Relaxed structures from a DFT study of tBuCOOH adsorbed on amorphous Si3N4 with 4.3 NH2 and 4.3 NH per nm²

They can include metastable forms and reference structures, such as a clean host or a free molecule. Learned potentials proposed many of the starting structures, and made any amorphous part.

A slab (C5H38N46O2Si31), relaxed in r2SCAN+rVV10 with the first 39 atoms held:
122
Lattice="10.7284 0 0 0.5929 10.8538 0 0 0 30" pbc="T T F"
H 2.188 4.547 5
H 5.754 2.33 5.18
H 10.494 4.261 5.169
H 3.997 7.335 5.398
H 6.981 8.052 5.417
H 3.483 2.948 5.589
H 6.258 10.457 5.727
H 5.228 4.859 5.786
Si 1.007 4.577 5.898
H 1.956 8.568 6.009
H 10.335 1.802 6.179
N 3.734 6.919 6.282
Si 5.192 1.868 6.478
N 3.711 2.662 6.536
N 8.811 6.255 6.483
H 2.967 10.382 6.474
N 5.474 0.144 6.553
H 8.732 0.884 6.606
H 11.187 8.916 6.608
N 0.959 6.191 6.706
Si 7.428 7.49 6.714
N 8.138 0.096 6.828
Si 4.791 5.75 6.882
Si 2.231 7.385 6.867
N 10.335 8.554 7.019
N 1.193 3.546 7.276
Si 10.277 6.88 7.401
N 3.258 10.443 7.433
Si 10.619 2.415 7.501
N 6.178 6.616 7.522
Si 6.697 0.455 7.707
N 6.376 2.136 7.84
Si 2.889 3.427 7.774
Si 9.291 9.658 7.783
Si 8.696 4.95 7.914
N 7.897 8.588 7.904
N 9.094 3.269 7.985
N 3.942 4.813 8.137
N 2.371 7.853 8.543
Si 2.262 0.794 8.617
N 0.54 1.139 8.561
Si 3.487 9.26 8.627
Si 7.496 3.03 8.839
N 9.801 5.963 8.788
N 7.274 4.741 8.891
N 3.079 2.259 8.996
N 4.979 8.625 8.998
Si 6.638 8.917 9.039
Si 6.424 6.2 9.218
N 7.1 10.531 9.341
N 9.644 10.525 9.312
Si 3.92 5.093 9.823
N 3.423 10.555 9.811
Si 10.522 0.277 9.895
Si 1.97 7.058 10.097
N 7.028 7.593 10.105
N 5.01 6.282 10.246
N 2.293 5.34 10.268
Si 10.033 5.738 10.45
N 7.789 2.459 10.459
Si 8.422 10.34 10.505
Si 3.656 2.448 10.621
N 4.639 3.789 10.593
Si 4.708 7.943 10.616
N 0.958 9.686 10.606
N 10.526 4.11 10.828
N 0.388 7.046 10.761
N 3.032 7.991 11.138
N 4.741 1.268 11.242
N 10.483 1.353 11.274
Si 9.434 2.772 11.281
Si 4.38 10.706 11.267
Si 1.464 4.26 11.399
Si 10.629 8.567 11.387
N 8.96 8.863 11.36
Si 6.451 1.774 11.543
H 5.09 4.018 11.473
N 8.723 6.024 11.51
N 2.228 2.697 11.579
Si 7.912 7.511 11.555
N 5.255 9.276 11.594
Si 2.155 9.371 11.81
N 7.383 0.385 11.892
Si 1.271 1.407 12.234
H 8.597 5.344 12.251
N 2.937 10.83 12.315
H 5.799 9.121 12.438
H 7.872 10.672 12.72
N 6.199 2.868 12.831
N 9.011 3.179 12.919
N 0.856 8.804 12.873
N 1.578 4.959 12.968
N 7.036 7.652 13.04
H 1.135 5.855 13.116
H 6.941 3.445 13.197
H 6.356 6.927 13.238
H 8.624 2.391 13.43
H 5.391 2.778 13.425
H 9.853 3.45 13.419
H 0.987 8.043 13.529
H 1.376 4.332 13.736
N 0.806 1.844 13.839
H 7.655 7.754 13.843
H 10.735 9.797 13.829
H 10.763 1.301 14.214
H 1.578 1.766 14.491
O 10.183 10.368 14.497
H 7 0.815 14.666
H 6.727 10.123 14.829
O 9.241 8.386 14.921
C 9.335 9.583 15.143
C 6.674 0.049 15.373
H 5.976 0.516 16.073
H 8.964 1.343 16.12
C 8.456 10.316 16.153
H 7.377 8.516 16.712
C 8.633 0.593 16.838
C 7.944 9.316 17.188
H 9.512 0.212 17.361
H 7.988 1.082 17.571
H 8.77 8.859 17.735
H 7.296 9.827 17.902

A slab (C5H38N46O2Si31), relaxed in r2SCAN+rVV10 with the first 39 atoms held:
122
Lattice="10.7284 0 0 0.5929 10.8538 0 0 0 30" pbc="T T F"
H 2.188 4.547 5
H 5.754 2.33 5.18
H 10.494 4.261 5.169
H 3.997 7.335 5.398
H 6.981 8.052 5.417
H 3.483 2.948 5.589
H 6.258 10.457 5.727
H 5.228 4.859 5.786
Si 1.007 4.577 5.898
H 1.956 8.568 6.009
H 10.335 1.802 6.179
N 3.734 6.919 6.282
Si 5.192 1.868 6.478
N 3.711 2.662 6.536
N 8.811 6.255 6.483
H 2.967 10.382 6.474
N 5.474 0.144 6.553
H 8.732 0.884 6.606
H 11.187 8.916 6.608
N 0.959 6.191 6.706
Si 7.428 7.49 6.714
N 8.138 0.096 6.828
Si 4.791 5.75 6.882
Si 2.231 7.385 6.867
N 10.335 8.554 7.019
N 1.193 3.546 7.276
Si 10.277 6.88 7.401
N 3.258 10.443 7.433
Si 10.619 2.415 7.501
N 6.178 6.616 7.522
Si 6.697 0.455 7.707
N 6.376 2.136 7.84
Si 2.889 3.427 7.774
Si 9.291 9.658 7.783
Si 8.696 4.95 7.914
N 7.897 8.588 7.904
N 9.094 3.269 7.985
N 3.942 4.813 8.137
N 2.371 7.853 8.543
Si 2.257 0.796 8.613
N 0.536 1.144 8.564
Si 3.475 9.261 8.637
Si 7.493 3.033 8.845
N 9.795 5.972 8.788
N 7.276 4.75 8.897
N 3.075 2.262 8.996
N 4.975 8.639 8.99
Si 6.624 8.93 9.011
Si 6.406 6.202 9.22
N 7.099 10.533 9.339
N 9.647 10.524 9.3
Si 3.919 5.076 9.823
N 3.399 10.562 9.812
Si 10.519 0.273 9.894
Si 2.011 7.061 10.108
N 4.994 6.272 10.227
N 6.932 7.641 10.155
N 2.304 5.333 10.279
Si 10.054 5.743 10.446
N 7.776 2.466 10.466
Si 8.429 10.3 10.485
Si 3.643 2.436 10.625
N 4.639 3.773 10.608
Si 4.787 7.946 10.63
N 0.958 9.682 10.603
N 10.53 4.106 10.802
N 0.423 7.035 10.755
N 3.076 8.017 11.137
N 4.723 1.244 11.229
N 10.45 1.349 11.277
Si 9.424 2.787 11.271
N 8.973 8.82 11.296
Si 4.332 10.7 11.279
Si 1.459 4.253 11.4
Si 10.639 8.546 11.368
Si 6.432 1.741 11.53
H 5.048 4.04 11.496
N 8.757 6.043 11.514
N 2.212 2.682 11.584
Si 7.898 7.493 11.572
N 5.221 9.283 11.695
Si 2.144 9.359 11.822
N 7.262 0.272 11.859
H 6.184 9.566 11.859
Si 1.242 1.397 12.239
H 8.526 5.295 12.162
N 2.907 10.828 12.324
H 7.691 0.068 12.752
N 6.231 2.759 12.884
N 9.002 3.259 12.885
N 0.838 8.794 12.865
N 1.551 4.936 12.975
N 7.001 7.427 13.021
H 6.825 3.546 13.089
H 1.096 5.82 13.147
H 6.2 8.011 13.207
H 8.499 2.583 13.448
H 5.359 2.756 13.387
H 9.832 3.532 13.401
H 0.945 8.051 13.544
H 1.395 4.295 13.742
N 0.748 1.801 13.842
H 10.548 9.756 13.763
H 7.55 7.272 13.858
H 10.631 1.337 14.153
O 9.855 10.237 14.35
H 1.469 1.629 14.532
H 6.667 10.254 14.507
H 7.104 0.805 14.828
O 9.402 8.119 14.922
C 9.197 9.31 15.052
C 7.2 10.804 15.288
H 5.866 0.333 15.993
H 6.864 8.181 16.025
C 8.191 9.902 16.034
H 8.909 0.703 16.579
C 7.442 8.773 16.736
C 8.97 10.736 17.062
H 8.131 8.101 17.247
H 6.752 9.193 17.469
H 9.695 10.121 17.599
H 7.682 0.303 17.791

A slab (C5H38N46O2Si31), relaxed in r2SCAN+rVV10 with the first 39 atoms held:
122
Lattice="10.7284 0 0 0.5929 10.8538 0 0 0 30" pbc="T T F"
H 2.188 4.547 5
H 5.754 2.33 5.18
H 10.494 4.261 5.169
H 3.997 7.335 5.398
H 6.981 8.052 5.417
H 3.483 2.948 5.589
H 6.258 10.457 5.727
H 5.228 4.859 5.786
Si 1.007 4.577 5.898
H 1.956 8.568 6.009
H 10.335 1.802 6.179
N 3.734 6.919 6.282
Si 5.192 1.868 6.478
N 3.711 2.662 6.536
N 8.811 6.255 6.483
H 2.967 10.382 6.474
N 5.474 0.144 6.553
H 8.732 0.884 6.606
H 11.187 8.916 6.608
N 0.959 6.191 6.706
Si 7.428 7.49 6.714
N 8.138 0.096 6.828
Si 4.791 5.75 6.882
Si 2.231 7.385 6.867
N 10.335 8.554 7.019
N 1.193 3.546 7.276
Si 10.277 6.88 7.401
N 3.258 10.443 7.433
Si 10.619 2.415 7.501
N 6.178 6.616 7.522
Si 6.697 0.455 7.707
N 6.376 2.136 7.84
Si 2.889 3.427 7.774
Si 9.291 9.658 7.783
Si 8.696 4.95 7.914
N 7.897 8.588 7.904
N 9.094 3.269 7.985
N 3.942 4.813 8.137
N 2.371 7.853 8.543
Si 2.261 0.794 8.617
N 0.539 1.138 8.562
Si 3.487 9.26 8.627
Si 7.496 3.029 8.839
N 9.802 5.964 8.787
N 7.274 4.741 8.891
N 3.078 2.259 8.996
N 4.979 8.626 8.998
Si 6.639 8.916 9.039
Si 6.425 6.2 9.217
N 7.101 10.53 9.343
N 9.644 10.521 9.315
Si 3.921 5.093 9.823
N 3.421 10.555 9.811
Si 10.52 0.276 9.897
Si 1.97 7.059 10.098
N 7.032 7.591 10.101
N 5.011 6.283 10.247
N 2.295 5.34 10.268
Si 10.035 5.737 10.448
N 7.789 2.458 10.458
Si 8.421 10.336 10.509
Si 3.656 2.448 10.62
N 4.64 3.789 10.593
Si 4.707 7.944 10.615
N 0.955 9.687 10.615
N 10.529 4.11 10.819
N 0.388 7.046 10.762
N 3.032 7.991 11.139
N 4.742 1.268 11.242
N 10.482 1.355 11.274
Si 9.435 2.775 11.277
Si 4.38 10.706 11.266
Si 1.464 4.258 11.397
Si 10.628 8.565 11.394
N 8.957 8.86 11.369
Si 6.452 1.774 11.544
H 5.091 4.018 11.473
N 8.725 6.021 11.507
N 2.229 2.697 11.579
Si 7.909 7.504 11.555
N 5.256 9.276 11.591
Si 2.155 9.369 11.814
N 7.383 0.385 11.896
Si 1.271 1.407 12.234
H 8.593 5.336 12.244
N 2.938 10.829 12.317
H 5.784 9.108 12.444
H 7.877 10.674 12.727
N 6.201 2.865 12.835
N 9.016 3.196 12.911
N 0.86 8.794 12.881
N 1.568 4.953 12.969
N 7.013 7.626 13.024
H 1.105 5.836 13.124
H 6.943 3.444 13.199
H 6.347 6.887 13.216
H 8.642 2.413 13.438
H 5.392 2.779 13.427
H 9.855 3.487 13.404
H 1.003 8.022 13.521
H 1.383 4.315 13.733
N 0.804 1.842 13.839
H 7.609 7.763 13.838
H 10.761 9.778 13.847
H 10.742 1.318 14.199
H 1.567 1.737 14.498
O 10.189 10.378 14.479
H 6.555 10.238 14.778
H 7.515 1.379 14.867
O 9.151 8.441 14.883
C 9.257 9.644 15.061
C 6.897 9.964 15.78
C 7.858 1.068 15.856
H 6.795 8.884 15.889
H 8.88 1.421 16
C 8.343 10.408 16.019
H 6.24 10.452 16.503
H 7.221 1.56 16.594
C 8.777 9.997 17.436
H 8.704 8.916 17.56
H 9.806 10.302 17.636
H 8.129 10.48 18.171

A slab (C5H38N46O2Si31), relaxed in r2SCAN+rVV10 with the first 39 atoms held:
122
Lattice="10.7284 0 0 0.5929 10.8538 0 0 0 30" pbc="T T F"
H 2.188 4.547 5
H 5.754 2.33 5.18
H 10.494 4.261 5.169
H 3.997 7.335 5.398
H 6.981 8.052 5.417
H 3.483 2.948 5.589
H 6.258 10.457 5.727
H 5.228 4.859 5.786
Si 1.007 4.577 5.898
H 1.956 8.568 6.009
H 10.335 1.802 6.179
N 3.734 6.919 6.282
Si 5.192 1.868 6.478
N 3.711 2.662 6.536
N 8.811 6.255 6.483
H 2.967 10.382 6.474
N 5.474 0.144 6.553
H 8.732 0.884 6.606
H 11.187 8.916 6.608
N 0.959 6.191 6.706
Si 7.428 7.49 6.714
N 8.138 0.096 6.828
Si 4.791 5.75 6.882
Si 2.231 7.385 6.867
N 10.335 8.554 7.019
N 1.193 3.546 7.276
Si 10.277 6.88 7.401
N 3.258 10.443 7.433
Si 10.619 2.415 7.501
N 6.178 6.616 7.522
Si 6.697 0.455 7.707
N 6.376 2.136 7.84
Si 2.889 3.427 7.774
Si 9.291 9.658 7.783
Si 8.696 4.95 7.914
N 7.897 8.588 7.904
N 9.094 3.269 7.985
N 3.942 4.813 8.137
N 2.371 7.853 8.543
Si 2.258 0.794 8.616
N 0.536 1.14 8.568
Si 3.484 9.262 8.629
Si 7.496 3.029 8.841
N 9.804 5.958 8.79
N 7.275 4.741 8.894
N 3.081 2.257 8.989
N 4.977 8.627 9.001
Si 6.637 8.916 9.04
Si 6.423 6.201 9.216
N 7.102 10.529 9.342
N 9.644 10.516 9.32
Si 3.922 5.1 9.819
N 3.416 10.557 9.808
Si 10.524 0.266 9.907
Si 1.958 7.075 10.099
N 7.038 7.588 10.096
N 5.01 6.288 10.248
N 2.293 5.349 10.255
N 7.786 2.458 10.461
Si 10.031 5.746 10.455
Si 8.421 10.329 10.512
Si 3.663 2.447 10.609
N 4.637 3.796 10.594
Si 4.693 7.947 10.618
N 0.957 9.675 10.617
N 10.522 4.114 10.845
N 11.108 7.051 10.768
N 3.027 7.992 11.146
N 4.738 1.262 11.224
N 10.487 1.353 11.284
Si 9.425 2.762 11.291
Si 1.465 4.249 11.349
Si 4.367 10.706 11.264
Si 10.629 8.573 11.433
N 8.951 8.854 11.383
Si 6.442 1.765 11.542
H 5.077 4.025 11.48
N 8.731 6.027 11.53
N 2.23 2.704 11.555
Si 7.903 7.503 11.551
N 5.255 9.279 11.587
Si 2.137 9.369 11.846
N 7.379 0.382 11.896
Si 1.282 1.418 12.236
H 8.56 5.306 12.223
N 2.933 10.835 12.317
H 5.75 9.128 12.46
H 7.859 10.673 12.726
N 6.17 2.829 12.843
N 8.987 3.188 12.919
N 1.63 5.007 12.928
N 0.855 8.812 12.883
H 1.18 5.916 12.978
N 6.981 7.608 13.02
H 6.852 3.488 13.178
H 6.233 6.934 13.152
H 8.483 2.448 13.398
H 5.326 2.769 13.392
H 9.845 3.324 13.45
H 3.173 5.241 13.443
H 1.287 4.417 13.682
H 0.96 8.166 13.651
N 0.864 1.96 13.823
H 7.536 7.64 13.865
O 4.023 5.476 13.986
H 0.255 1.341 14.344
H 1.692 2.151 14.382
H 6.778 5.252 14.651
O 3.549 3.528 14.982
C 4.148 4.59 14.965
H 6.71 3.661 15.431
H 5.207 7.12 15.487
C 6.554 4.73 15.584
C 5.123 5.017 16.066
H 7.265 5.07 16.341
C 4.971 6.512 16.36
H 3.95 6.75 16.667
H 4.932 3.13 17.123
H 5.643 6.793 17.175
C 4.843 4.197 17.324
H 3.835 4.383 17.697
H 5.556 4.469 18.105

A slab (C5H38N46O2Si31), relaxed in r2SCAN+rVV10 with the first 39 atoms held:
122
Lattice="10.7284 0 0 0.5929 10.8538 0 0 0 30" pbc="T T F"
H 2.188 4.547 5
H 5.754 2.33 5.18
H 10.494 4.261 5.169
H 3.997 7.335 5.398
H 6.981 8.052 5.417
H 3.483 2.948 5.589
H 6.258 10.457 5.727
H 5.228 4.859 5.786
Si 1.007 4.577 5.898
H 1.956 8.568 6.009
H 10.335 1.802 6.179
N 3.734 6.919 6.282
Si 5.192 1.868 6.478
N 3.711 2.662 6.536
N 8.811 6.255 6.483
H 2.967 10.382 6.474
N 5.474 0.144 6.553
H 8.732 0.884 6.606
H 11.187 8.916 6.608
N 0.959 6.191 6.706
Si 7.428 7.49 6.714
N 8.138 0.096 6.828
Si 4.791 5.75 6.882
Si 2.231 7.385 6.867
N 10.335 8.554 7.019
N 1.193 3.546 7.276
Si 10.277 6.88 7.401
N 3.258 10.443 7.433
Si 10.619 2.415 7.501
N 6.178 6.616 7.522
Si 6.697 0.455 7.707
N 6.376 2.136 7.84
Si 2.889 3.427 7.774
Si 9.291 9.658 7.783
Si 8.696 4.95 7.914
N 7.897 8.588 7.904
N 9.094 3.269 7.985
N 3.942 4.813 8.137
N 2.371 7.853 8.543
Si 2.227 0.798 8.611
N 0.516 1.121 8.603
Si 3.457 9.266 8.635
Si 7.501 3.031 8.84
N 9.793 5.982 8.783
N 7.27 4.746 8.888
N 3.068 2.257 8.992
N 4.969 8.677 8.97
Si 6.618 8.938 8.989
Si 6.384 6.188 9.204
N 9.725 10.44 9.341
N 7.131 10.535 9.325
Si 3.902 5.093 9.821
N 3.324 10.553 9.82
Si 10.561 0.204 10.027
Si 1.994 7.11 10.138
N 6.876 7.634 10.12
N 4.974 6.285 10.21
N 2.301 5.374 10.303
Si 10.042 5.763 10.435
N 7.816 2.463 10.458
Si 8.44 10.27 10.473
Si 3.668 2.465 10.603
N 4.661 3.797 10.576
Si 4.808 7.962 10.607
N 10.523 4.133 10.782
N 0.402 7.06 10.775
N 3.099 8.056 11.126
N 0.858 9.66 11.066
N 4.763 1.263 11.169
N 8.857 8.773 11.233
Si 4.356 10.731 11.238
N 10.527 1.395 11.307
Si 9.469 2.791 11.264
Si 1.436 4.285 11.392
Si 6.474 1.739 11.51
H 5.102 4.024 11.463
N 8.689 6.01 11.462
Si 7.821 7.457 11.533
N 2.255 2.758 11.582
Si 10.485 8.438 11.58
N 5.241 9.312 11.664
N 7.309 0.277 11.848
H 6.201 9.597 11.846
Si 2.267 9.355 12.004
H 8.499 5.268 12.124
N 2.402 0.059 12.315
Si 1.329 1.445 12.259
H 7.697 0.033 12.748
N 6.253 2.815 12.818
N 9.1 3.24 12.912
N 1.249 4.891 13.003
N 7.009 7.424 13.037
H 0.839 5.819 13.089
H 7.052 3.317 13.181
H 9.853 3.811 13.29
H 6.215 8.004 13.258
N 10.455 8.058 13.305
H 5.545 2.611 13.505
O 1.879 8.75 13.485
H 8.915 2.475 13.551
H 2.08 4.862 13.58
H 6.993 6.561 13.558
H 9.509 8.141 13.667
N 0.974 1.683 13.945
O 10.824 10.192 14.01
C 0.607 8.87 14.092
H 0.544 2.564 14.194
H 0.142 0.038 14.264
H 1.827 1.589 14.485
H 0.655 6.295 15.217
H 2.293 6.973 15.177
C 0.738 8.434 15.577
C 1.323 7.027 15.674
H 9.421 7.707 15.794
H 2.631 9.48 15.794
H 9.618 9.435 16.14
C 10.086 8.454 16.235
C 1.663 9.419 16.296
H 1.227 10.419 16.338
H 1.456 6.755 16.724
H 10.181 8.22 17.297
H 1.83 9.088 17.323
